Relaxed structures: monolayer SnS on HfSiS

The learned potential PET-MAD placed the sheet on the contact. DFT then relaxed the sheet and the contact's outer planes.

The sheet on a slab of the contact (Hf44S60Si44Sn16), relaxed in r2SCAN+rVV10:
164
Lattice="-7.9187 0 0 -3.9593 -17.4025 0 0 0 34.3198" pbc="T T F"
S -6.299 -16.611 7.003
S -10.978 -15.029 7.003
S -7.739 -13.447 7.003
S -4.499 -11.865 7.003
S -9.178 -10.283 7.003
S -5.939 -8.701 7.003
S -2.7 -7.119 7.003
S -7.379 -5.537 7.003
S -4.139 -3.955 7.003
S -0.9 -2.373 7.003
S -5.579 -0.791 7.003
Hf -8.639 -15.82 7.992
Hf -5.399 -14.238 7.992
Hf -10.078 -12.656 7.992
Hf -6.839 -11.074 7.992
Hf -3.599 -9.492 7.992
Hf -8.279 -7.91 7.992
Hf -5.039 -6.328 7.992
Hf -1.8 -4.746 7.992
Hf -6.479 -3.164 7.992
Hf -3.239 -1.582 7.992
Hf 0 0 7.992
Si -10.258 -16.611 10.113
Si -4.679 -15.82 10.113
Si -7.019 -15.029 10.113
Si -9.358 -14.238 10.113
Si -3.779 -13.447 10.113
Si -6.119 -12.656 10.113
Si -8.459 -11.865 10.113
Si -2.879 -11.074 10.113
Si -5.219 -10.283 10.113
Si -7.559 -9.492 10.113
Si -1.98 -8.701 10.113
Si -4.319 -7.91 10.113
Si -6.659 -7.119 10.113
Si -8.998 -6.328 10.113
Si -3.419 -5.537 10.113
Si -5.759 -4.746 10.113
Si -8.099 -3.955 10.113
Si -2.52 -3.164 10.113
Si -4.859 -2.373 10.113
Si -7.199 -1.582 10.113
Si -1.62 -0.791 10.113
Si -3.959 0 10.113
Hf -6.299 -16.611 12.261
Hf -10.978 -15.029 12.261
Hf -7.739 -13.447 12.261
Hf -4.499 -11.865 12.261
Hf -9.178 -10.283 12.261
Hf -5.939 -8.701 12.261
Hf -2.7 -7.119 12.261
Hf -7.379 -5.537 12.261
Hf -4.139 -3.955 12.261
Hf -0.9 -2.373 12.261
Hf -5.579 -0.791 12.261
S -8.639 -15.82 13.136
S -5.399 -14.238 13.136
S -10.078 -12.656 13.136
S -6.839 -11.074 13.136
S -3.599 -9.492 13.136
S -8.279 -7.91 13.136
S -5.039 -6.328 13.136
S -1.8 -4.746 13.136
S -6.479 -3.164 13.136
S -3.239 -1.582 13.136
S 0 0 13.136
S -6.299 -16.611 15.05
S -10.978 -15.029 15.05
S -7.739 -13.447 15.05
S -4.499 -11.865 15.05
S -9.178 -10.283 15.05
S -5.939 -8.701 15.05
S -2.7 -7.119 15.05
S -7.379 -5.537 15.05
S -4.139 -3.955 15.05
S -0.9 -2.373 15.05
S -5.579 -0.791 15.05
Hf -8.639 -15.82 15.926
Hf -5.399 -14.238 15.926
Hf -10.078 -12.656 15.926
Hf -6.839 -11.074 15.926
Hf -3.599 -9.492 15.926
Hf -8.279 -7.91 15.926
Hf -5.039 -6.328 15.926
Hf -1.8 -4.746 15.926
Hf -6.479 -3.164 15.926
Hf -3.239 -1.582 15.926
Hf 0 0 15.926
Si -10.257 -16.614 18.069
Si -4.679 -15.822 18.079
Si -7.02 -15.031 18.065
Si -9.36 -14.239 18.078
Si -3.78 -13.447 18.065
Si -6.12 -12.656 18.081
Si -8.459 -11.863 18.067
Si -2.879 -11.073 18.081
Si -5.22 -10.282 18.066
Si -7.559 -9.492 18.084
Si -1.979 -8.702 18.066
Si -4.32 -7.912 18.081
Si -6.659 -7.122 18.066
Si -8.999 -6.329 18.077
Si -3.421 -5.538 18.065
Si -5.759 -4.746 18.078
Si -8.098 -3.954 18.063
Si -2.521 -3.163 18.079
Si -4.86 -2.37 18.07
Si -7.196 -1.581 18.083
Si -1.619 -0.791 18.063
Si -3.961 -0.001 18.084
Hf -6.302 -16.615 20.191
Hf -10.976 -15.036 20.187
Hf -7.746 -13.447 20.186
Hf -4.496 -11.859 20.188
Hf -9.177 -10.28 20.2
Hf -5.942 -8.703 20.202
Hf -2.7 -7.125 20.191
Hf -7.378 -5.54 20.182
Hf -4.144 -3.95 20.187
Hf -0.894 -2.371 20.186
Hf -5.579 -0.79 20.215
S -5.404 -14.261 21.15
S -1.814 -4.74 21.145
S -8.642 -15.806 21.186
S -10.091 -12.643 21.164
S -6.835 -11.089 21.185
S -3.593 -9.492 21.172
S -8.275 -7.886 21.175
S -5.045 -6.347 21.167
S -6.479 -3.176 21.186
S -3.225 -1.582 21.174
S -7.916 0 21.171
Sn -9.364 -9.7 24.249
Sn -5.432 -1.001 24.199
Sn -9.321 -13.992 24.334
Sn -5.461 -9.613 24.277
Sn -5.406 -5.255 24.335
Sn -1.481 -0.901 24.339
Sn -5.412 -13.908 24.418
Sn -1.421 -5.235 24.427
S -11.349 -15.721 24.616
S -3.466 -11.383 24.639
S -3.418 -7.04 24.605
S -7.354 -15.759 24.687
S -7.374 -7.039 24.696
S -7.413 -2.683 24.704
S -3.442 -2.708 24.68
S -7.386 -11.409 24.752
S -5.413 -0.504 26.72
S -9.373 -9.204 26.771
S -5.405 -9.214 26.817
S -9.377 -13.549 26.88
S -5.411 -4.87 26.9
S -1.445 -0.508 26.883
S -5.407 -13.561 26.993
S -1.456 -4.835 26.984
Sn -11.33 -16.15 27.165
Sn -7.4 -16.175 27.22
Sn -3.43 -11.776 27.213
Sn -7.385 -7.474 27.224
Sn -3.426 -7.454 27.156
Sn -3.457 -3.086 27.246
Sn -7.399 -11.804 27.298
Sn -7.372 -3.086 27.263
